Relaxed structures: P4/mmm FeNi(100) on Fd-3m Fe3O4(110)

6 cells of FeNi(100) on 1 of Fe3O4(110), with [021] along [1-10]; the film is strained by −3.7% and −3.8% in the plane and +4.2% along its normal. The learned potential PET-MAD placed the film on the substrate, for up to three pairs of terminations. DFT then relaxed up to 6 Å on each side of the interface, with the rest of the substrate held and the rest of the film rigid, and the same atoms of each slab alone.

The interface (54 Fe, 30 Ni and 32 O atoms), relaxed in r2SCAN+rVV10:
116
Lattice="5.8903 0 0 0 8.3302 0 0 0 38.4" pbc="T T F"
O 0 1.002 7.271
O 2.945 1.081 7.271
Fe 2.945 3.124 7.327
Fe 0 7.289 7.327
O 0 5.246 7.382
O 2.945 5.167 7.382
Fe 2.945 0 8.799
Fe 0 2.083 8.799
O 1.528 3.163 8.799
O 4.362 3.163 8.799
Fe 1.473 5.206 8.799
Fe 4.418 5.206 8.799
O 1.417 7.25 8.799
O 4.473 7.25 8.799
O 0 5.246 10.216
O 2.945 5.167 10.216
O 0 1.002 10.328
O 2.945 1.081 10.328
Fe 2.945 3.124 10.272
Fe 0 7.289 10.272
Fe 1.473 1.041 11.744
Fe 4.418 1.041 11.744
O 1.528 3.084 11.744
O 4.362 3.084 11.744
Fe 0 4.165 11.744
Fe 2.945 6.248 11.744
O 1.417 7.328 11.744
O 4.473 7.328 11.744
O 0.004 1.07 13.198
O 2.952 1.117 13.15
Fe 2.946 3.155 13.21
Fe 0.003 7.373 13.169
O 2.938 5.167 13.273
O 0.001 5.27 13.26
O 1.432 7.273 14.649
Fe 2.945 0.034 14.686
Fe 0.007 2.146 14.729
O 1.543 3.225 14.728
O 4.348 3.219 14.734
Fe 4.423 5.247 14.667
Fe 1.441 5.263 14.701
O 4.493 7.287 14.705
O 2.945 5.151 16.097
O 5.867 5.325 16.092
O 2.905 1.121 16.206
Fe 0.035 7.366 16.173
O 0.051 1.063 16.253
Fe 2.919 3.118 16.251
Fe 4.393 0.902 17.52
Fe 5.705 4.185 17.523
Fe 2.918 6.336 17.514
O 1.411 7.435 17.604
O 4.335 2.926 17.675
O 1.488 3.277 17.67
O 4.52 7.292 17.657
Fe 1.463 1.23 17.774
Fe 5.057 6.397 19.338
Fe 5.012 2.232 19.42
Fe 1.288 3.43 19.541
Fe 1.193 7.699 19.469
Fe 3.132 0.781 19.704
Fe 3.209 4.905 19.676
Ni 1.159 5.633 20.73
Ni 5.127 0.07 20.818
Ni 1.145 1.457 20.808
Ni 5.164 4.227 20.786
Ni 3.148 6.999 20.822
Ni 3.162 2.822 20.924
Fe 5.117 2.146 22.116
Fe 1.19 3.544 22.123
Fe 3.139 4.92 22.118
Fe 5.116 6.313 22.053
Fe 1.195 7.685 22.095
Fe 3.147 0.741 22.179
Ni 5.128 0.045 23.417
Ni 1.18 1.449 23.42
Ni 3.151 2.84 23.445
Ni 5.109 4.24 23.403
Ni 1.176 5.627 23.404
Ni 3.161 6.986 23.417
Fe 3.155 0.751 24.722
Fe 5.114 2.143 24.714
Fe 1.182 3.536 24.707
Fe 3.145 4.919 24.713
Fe 5.115 6.307 24.709
Fe 1.195 7.696 24.713
Ni 5.114 0.06 26.005
Ni 1.187 1.448 26.005
Ni 3.15 2.837 26.005
Ni 5.114 4.225 26.005
Ni 1.187 5.614 26.005
Ni 3.15 7.002 26.005
Fe 3.15 0.754 27.305
Fe 5.114 2.143 27.305
Fe 1.187 3.531 27.305
Fe 3.15 4.919 27.305
Fe 5.114 6.308 27.305
Fe 1.187 7.696 27.305
Ni 5.114 0.06 28.606
Ni 1.187 1.448 28.606
Ni 3.15 2.837 28.606
Ni 5.114 4.225 28.606
Ni 1.187 5.614 28.606
Ni 3.15 7.002 28.606
Fe 3.15 0.754 29.907
Fe 5.114 2.143 29.907
Fe 1.187 3.531 29.907
Fe 3.15 4.919 29.907
Fe 5.114 6.308 29.907
Fe 1.187 7.696 29.907
Ni 5.114 0.06 31.208
Ni 1.187 1.448 31.208
Ni 3.15 2.837 31.208
Ni 5.114 4.225 31.208
Ni 1.187 5.614 31.208
Ni 3.15 7.002 31.208

The slab of Fd-3m Fe3O4(110) alone (24 Fe and 32 O atoms), relaxed in r2SCAN+rVV10:
56
Lattice="5.8903 0 0 0 8.3302 0 0 0 24" pbc="T T F"
O 0 1.002 6.818
O 2.945 1.081 6.818
Fe 2.945 3.124 6.874
O 0 5.246 6.929
O 2.945 5.167 6.929
Fe 0 7.289 6.874
Fe 2.945 0 8.346
Fe 0 2.083 8.346
O 1.528 3.163 8.346
O 4.362 3.163 8.346
Fe 1.473 5.206 8.346
Fe 4.418 5.206 8.346
O 1.417 7.25 8.346
O 4.473 7.25 8.346
Fe 2.945 3.124 9.819
O 0 5.246 9.763
O 2.945 5.167 9.763
Fe 0 7.289 9.819
O 0 1.002 9.875
O 2.945 1.081 9.875
Fe 1.473 1.041 11.291
Fe 4.418 1.041 11.291
O 1.528 3.084 11.291
O 4.362 3.084 11.291
Fe 0 4.165 11.291
Fe 2.945 6.248 11.291
O 1.417 7.328 11.291
O 4.473 7.328 11.291
O 5.888 1.042 12.713
O 2.945 1.064 12.674
Fe 2.946 3.126 12.768
O 2.944 5.179 12.825
O 0.002 5.252 12.814
Fe 0.001 7.324 12.755
Fe 5.889 2.146 14.249
O 1.554 3.206 14.243
Fe 1.467 5.212 14.245
Fe 4.429 5.22 14.232
O 1.38 7.228 14.247
Fe 2.942 8.254 14.177
O 4.33 3.205 14.257
O 4.506 7.23 14.255
O 2.933 1.136 15.586
O 5.889 0.962 15.691
O 2.955 5.18 15.669
O 5.889 5.282 15.691
Fe 2.937 3.205 15.865
Fe 0.003 7.27 15.888
Fe 5.889 3.834 16.883
Fe 2.956 6.581 16.897
Fe 1.585 1.04 17.029
Fe 4.301 1.052 16.974
O 1.531 2.887 17.253
O 4.364 2.888 17.263
O 1.418 7.526 17.259
O 4.48 7.543 17.265

The strained slab of P4/mmm FeNi(100) alone (30 Fe and 30 Ni atoms), relaxed in r2SCAN+rVV10:
60
Lattice="5.8903 0 0 0 8.3302 0 0 0 25.6" pbc="T T F"
Fe 3.078 0.943 7.075
Fe 5.042 2.331 7.075
Fe 1.115 3.719 7.075
Fe 3.078 5.108 7.075
Fe 5.042 6.496 7.075
Fe 1.115 7.885 7.075
Ni 5.042 0.248 8.247
Ni 1.115 1.637 8.247
Ni 3.078 3.025 8.247
Ni 5.042 4.414 8.247
Ni 1.115 5.802 8.247
Ni 3.078 7.19 8.247
Fe 3.078 0.943 9.549
Fe 5.042 2.331 9.549
Fe 1.115 3.719 9.549
Fe 3.078 5.108 9.549
Fe 5.042 6.496 9.549
Fe 1.115 7.885 9.549
Ni 5.042 0.248 10.851
Ni 1.115 1.637 10.851
Ni 3.078 3.025 10.851
Ni 5.042 4.414 10.851
Ni 1.115 5.802 10.851
Ni 3.078 7.19 10.851
Fe 3.078 0.943 12.142
Fe 5.042 2.331 12.142
Fe 1.115 3.719 12.142
Fe 3.078 5.108 12.142
Fe 5.042 6.496 12.142
Fe 1.115 7.885 12.142
Ni 5.042 0.248 13.45
Ni 1.115 1.637 13.45
Ni 3.078 3.025 13.45
Ni 5.042 4.414 13.45
Ni 1.115 5.802 13.45
Ni 3.078 7.19 13.45
Fe 3.078 0.943 14.751
Fe 5.042 2.331 14.751
Fe 1.115 3.719 14.751
Fe 3.078 5.108 14.751
Fe 5.042 6.496 14.751
Fe 1.115 7.885 14.751
Ni 5.042 0.248 16.052
Ni 1.115 1.637 16.052
Ni 3.078 3.025 16.052
Ni 5.042 4.414 16.052
Ni 1.115 5.802 16.052
Ni 3.078 7.19 16.052
Fe 3.078 0.943 17.353
Fe 5.042 2.331 17.353
Fe 1.115 3.719 17.353
Fe 3.078 5.108 17.353
Fe 5.042 6.496 17.353
Fe 1.115 7.885 17.353
Ni 5.042 0.248 18.654
Ni 1.115 1.637 18.654
Ni 3.078 3.025 18.654
Ni 5.042 4.414 18.654
Ni 1.115 5.802 18.654
Ni 3.078 7.19 18.654

The interface (54 Fe, 30 Ni and 32 O atoms), relaxed in r2SCAN+rVV10:
116
Lattice="5.8903 0 0 0 8.3302 0 0 0 38.4" pbc="T T F"
Fe 1.473 1.041 7.344
Fe 4.418 1.041 7.344
O 1.528 3.084 7.344
O 4.362 3.084 7.344
Fe 0 4.165 7.344
Fe 2.945 6.248 7.344
O 1.417 7.328 7.344
O 4.473 7.328 7.344
O 0 1.002 8.761
O 2.945 1.081 8.761
Fe 2.945 3.124 8.816
Fe 0 7.289 8.816
O 0 5.246 8.872
O 2.945 5.167 8.872
Fe 2.945 0 10.289
Fe 0 2.083 10.289
O 1.528 3.163 10.289
O 4.362 3.163 10.289
Fe 1.473 5.206 10.289
Fe 4.418 5.206 10.289
O 1.417 7.25 10.289
O 4.473 7.25 10.289
O 0 5.246 11.706
O 2.945 5.167 11.706
O 0 1.002 11.817
O 2.945 1.081 11.817
Fe 2.945 3.124 11.762
Fe 0 7.289 11.762
Fe 1.481 1.1 13.203
Fe 4.428 1.059 13.237
O 1.515 3.134 13.24
O 4.359 3.122 13.221
Fe 2.931 6.254 13.239
O 1.408 7.346 13.232
O 4.463 7.33 13.207
Fe 5.88 4.215 13.275
O 0.015 1.038 14.638
O 2.946 1.157 14.61
Fe 2.94 3.213 14.709
Fe 5.878 7.341 14.682
O 2.936 5.206 14.793
O 5.888 5.302 14.802
Fe 2.939 0.012 16.108
Fe 0.001 2.185 16.122
O 4.473 7.284 16.14
O 1.533 3.239 16.188
O 4.363 3.249 16.165
O 1.405 7.292 16.171
Fe 1.464 5.274 16.296
Fe 4.417 5.267 16.254
O 2.946 5.048 17.605
O 5.879 5.498 17.609
O 2.989 1.001 17.656
O 5.843 1.196 17.672
Fe 2.953 2.922 17.653
Fe 5.886 7.609 17.661
Fe 3.371 0.481 19.398
Fe 5.442 1.714 19.409
Fe 3.345 4.635 19.389
Fe 5.477 5.888 19.396
Fe 1.437 3.212 19.649
Fe 1.496 7.307 19.654
Ni 3.433 2.492 20.729
Ni 5.384 8.03 20.728
Ni 1.464 1.095 20.823
Ni 5.334 3.899 20.779
Ni 3.485 6.624 20.779
Ni 1.464 5.259 20.867
Fe 3.433 0.397 22.035
Fe 5.384 1.794 22.038
Fe 1.455 3.175 22.113
Fe 3.418 4.562 22.082
Fe 5.401 5.96 22.084
Fe 1.471 7.346 22.115
Ni 1.463 1.096 23.388
Ni 3.434 2.474 23.367
Ni 5.385 3.872 23.388
Ni 1.464 5.26 23.411
Ni 3.432 6.649 23.387
Ni 5.381 8.048 23.367
Fe 3.425 0.401 24.669
Fe 5.39 1.79 24.669
Fe 1.466 3.175 24.682
Fe 3.427 4.563 24.682
Fe 5.388 5.958 24.682
Fe 1.459 7.346 24.682
Ni 1.462 1.096 25.966
Ni 3.426 2.484 25.966
Ni 5.389 3.872 25.966
Ni 1.462 5.261 25.966
Ni 3.426 6.649 25.966
Ni 5.389 8.037 25.966
Fe 3.426 0.401 27.267
Fe 5.389 1.79 27.267
Fe 1.462 3.178 27.267
Fe 3.426 4.566 27.267
Fe 5.389 5.955 27.267
Fe 1.462 7.343 27.267
Ni 1.462 1.096 28.568
Ni 3.426 2.484 28.568
Ni 5.389 3.872 28.568
Ni 1.462 5.261 28.568
Ni 3.426 6.649 28.568
Ni 5.389 8.037 28.568
Fe 3.426 0.401 29.869
Fe 5.389 1.79 29.869
Fe 1.462 3.178 29.869
Fe 3.426 4.566 29.869
Fe 5.389 5.955 29.869
Fe 1.462 7.343 29.869
Ni 1.462 1.096 31.169
Ni 3.426 2.484 31.169
Ni 5.389 3.872 31.169
Ni 1.462 5.261 31.169
Ni 3.426 6.649 31.169
Ni 5.389 8.037 31.169

The slab of Fd-3m Fe3O4(110) alone (24 Fe and 32 O atoms), relaxed in r2SCAN+rVV10:
56
Lattice="5.8903 0 0 0 8.3302 0 0 0 24" pbc="T T F"
Fe 1.473 1.041 6.818
Fe 4.418 1.041 6.818
O 1.528 3.084 6.818
O 4.362 3.084 6.818
Fe 0 4.165 6.818
Fe 2.945 6.248 6.818
O 1.417 7.328 6.818
O 4.473 7.328 6.818
O 0 1.002 8.235
O 2.945 1.081 8.235
Fe 2.945 3.124 8.291
O 0 5.246 8.346
O 2.945 5.167 8.346
Fe 0 7.289 8.291
Fe 2.945 0 9.763
Fe 0 2.083 9.763
O 1.528 3.163 9.763
O 4.362 3.163 9.763
Fe 1.473 5.206 9.763
Fe 4.418 5.206 9.763
O 1.417 7.25 9.763
O 4.473 7.25 9.763
Fe 2.945 3.124 11.236
O 0 5.246 11.18
O 2.945 5.167 11.18
Fe 0 7.289 11.236
O 0 1.002 11.291
O 2.945 1.081 11.291
Fe 1.473 1.042 12.705
Fe 4.417 1.041 12.704
O 1.518 3.074 12.678
O 4.374 3.074 12.679
Fe 0 4.179 12.749
Fe 2.945 6.234 12.749
O 1.427 7.34 12.678
O 4.462 7.339 12.68
O 0 0.944 14.096
O 2.945 1.137 14.098
Fe 2.946 3.163 14.208
Fe 5.89 7.248 14.209
O 2.945 5.149 14.271
O 0 5.264 14.271
O 1.445 3.195 15.595
O 4.445 3.195 15.596
O 1.5 7.217 15.595
O 4.39 7.217 15.596
Fe 2.945 0.064 15.681
Fe 0 2.017 15.68
Fe 1.473 5.206 15.832
Fe 4.418 5.206 15.832
Fe 2.945 2.919 16.894
Fe 0 7.493 16.894
O 2.945 4.845 17.044
O 0 5.567 17.043
O 0 0.924 17.082
O 2.945 1.158 17.084

The interface (54 Fe, 30 Ni and 32 O atoms), relaxed in r2SCAN+rVV10:
116
Lattice="5.8903 0 0 0 8.3302 0 0 0 38.4" pbc="T T F"
O 0 1.002 7.243
O 2.945 1.081 7.243
Fe 2.945 3.124 7.298
Fe 0 7.289 7.298
O 0 5.246 7.354
O 2.945 5.167 7.354
Fe 2.945 0 8.771
Fe 0 2.083 8.771
O 1.528 3.163 8.771
O 4.362 3.163 8.771
Fe 1.473 5.206 8.771
Fe 4.418 5.206 8.771
O 1.417 7.25 8.771
O 4.473 7.25 8.771
Fe 2.945 3.124 10.244
O 0 5.246 10.188
O 2.945 5.167 10.188
Fe 0 7.289 10.244
O 0 1.002 10.299
O 2.945 1.081 10.299
Fe 1.473 1.041 11.716
Fe 4.418 1.041 11.716
O 1.528 3.084 11.716
O 4.362 3.084 11.716
Fe 0 4.165 11.716
Fe 2.945 6.248 11.716
O 1.417 7.328 11.716
O 4.473 7.328 11.716
O 2.944 1.118 13.129
Fe 5.886 7.366 13.149
O 5.888 1.063 13.152
Fe 2.95 3.168 13.168
O 5.887 5.276 13.233
O 2.939 5.179 13.251
O 1.517 3.254 14.645
Fe 2.936 0.03 14.674
Fe 0.003 2.155 14.665
O 4.353 3.236 14.685
Fe 1.445 5.272 14.674
Fe 4.436 5.266 14.668
O 1.406 7.279 14.653
O 4.478 7.281 14.667
Fe 2.891 3.168 16.147
O 2.94 5.19 16.089
O 5.887 5.338 16.116
O 0.043 1.025 16.156
O 2.912 1.172 16.153
Fe 0.023 7.362 16.202
Fe 4.441 1.171 17.439
O 1.445 3.062 17.497
O 1.508 7.399 17.502
O 4.242 3.167 17.588
Fe 5.819 4.19 17.6
Fe 3.064 6.29 17.605
O 4.512 7.471 17.569
Fe 1.502 1.059 17.81
Ni 3.592 4.346 19.215
Ni 5.417 5.957 19.314
Ni 3.517 0.298 19.422
Ni 1.558 3.053 19.381
Ni 1.494 7.302 19.386
Ni 5.504 1.648 19.484
Fe 1.558 5.164 20.512
Fe 3.511 2.357 20.642
Fe 5.479 3.813 20.586
Fe 3.49 6.497 20.579
Fe 1.572 0.996 20.651
Fe 5.474 7.96 20.694
Ni 1.541 3.097 21.921
Ni 3.506 4.463 21.893
Ni 5.481 5.853 21.911
Ni 1.558 7.224 21.93
Ni 3.52 0.275 21.97
Ni 5.471 1.714 21.988
Fe 5.465 3.786 23.236
Fe 1.55 5.159 23.212
Fe 3.523 6.533 23.232
Fe 1.549 0.995 23.252
Fe 3.501 2.386 23.253
Fe 5.485 7.935 23.271
Ni 3.511 0.297 24.539
Ni 5.472 1.697 24.544
Ni 1.541 3.09 24.529
Ni 3.506 4.471 24.527
Ni 5.481 5.847 24.529
Ni 1.558 7.229 24.53
Fe 1.547 0.995 25.832
Fe 3.511 2.384 25.832
Fe 5.474 3.772 25.832
Fe 1.547 5.161 25.832
Fe 3.511 6.549 25.832
Fe 5.474 7.937 25.832
Ni 3.511 0.301 27.132
Ni 5.474 1.69 27.132
Ni 1.547 3.078 27.132
Ni 3.511 4.466 27.132
Ni 5.474 5.855 27.132
Ni 1.547 7.243 27.132
Fe 1.547 0.995 28.433
Fe 3.511 2.384 28.433
Fe 5.474 3.772 28.433
Fe 1.547 5.161 28.433
Fe 3.511 6.549 28.433
Fe 5.474 7.937 28.433
Ni 3.511 0.301 29.734
Ni 5.474 1.69 29.734
Ni 1.547 3.078 29.734
Ni 3.511 4.466 29.734
Ni 5.474 5.855 29.734
Ni 1.547 7.243 29.734
Fe 1.547 0.995 31.035
Fe 3.511 2.384 31.035
Fe 5.474 3.772 31.035
Fe 1.547 5.161 31.035
Fe 3.511 6.549 31.035
Fe 5.474 7.937 31.035

The strained slab of P4/mmm FeNi(100) alone (30 Fe and 30 Ni atoms), relaxed in r2SCAN+rVV10:
60
Lattice="5.8903 0 0 0 8.3302 0 0 0 25.6" pbc="T T F"
Ni 3.47 0.289 7.012
Ni 5.434 1.678 7.012
Ni 1.507 3.066 7.012
Ni 3.47 4.454 7.012
Ni 5.434 5.843 7.012
Ni 1.507 7.231 7.012
Fe 1.507 0.983 8.208
Fe 3.47 2.372 8.208
Fe 5.434 3.76 8.208
Fe 1.507 5.149 8.208
Fe 3.47 6.537 8.208
Fe 5.434 7.925 8.208
Ni 3.47 0.289 9.551
Ni 5.434 1.678 9.551
Ni 1.507 3.066 9.551
Ni 3.47 4.454 9.551
Ni 5.434 5.843 9.551
Ni 1.507 7.231 9.551
Fe 1.507 0.983 10.859
Fe 3.471 2.372 10.859
Fe 5.434 3.76 10.859
Fe 1.507 5.149 10.859
Fe 3.471 6.537 10.859
Fe 5.434 7.925 10.859
Ni 3.47 0.289 12.151
Ni 5.434 1.678 12.151
Ni 1.507 3.066 12.151
Ni 3.47 4.454 12.151
Ni 5.434 5.843 12.151
Ni 1.507 7.231 12.151
Fe 1.507 0.983 13.45
Fe 3.47 2.372 13.45
Fe 5.434 3.76 13.45
Fe 1.507 5.149 13.45
Fe 3.47 6.537 13.45
Fe 5.434 7.925 13.45
Ni 3.47 0.289 14.751
Ni 5.434 1.678 14.751
Ni 1.507 3.066 14.751
Ni 3.47 4.454 14.751
Ni 5.434 5.843 14.751
Ni 1.507 7.231 14.751
Fe 1.507 0.983 16.052
Fe 3.47 2.372 16.052
Fe 5.434 3.76 16.052
Fe 1.507 5.149 16.052
Fe 3.47 6.537 16.052
Fe 5.434 7.925 16.052
Ni 3.47 0.289 17.353
Ni 5.434 1.678 17.353
Ni 1.507 3.066 17.353
Ni 3.47 4.454 17.353
Ni 5.434 5.843 17.353
Ni 1.507 7.231 17.353
Fe 1.507 0.983 18.654
Fe 3.47 2.372 18.654
Fe 5.434 3.76 18.654
Fe 1.507 5.149 18.654
Fe 3.47 6.537 18.654
Fe 5.434 7.925 18.654
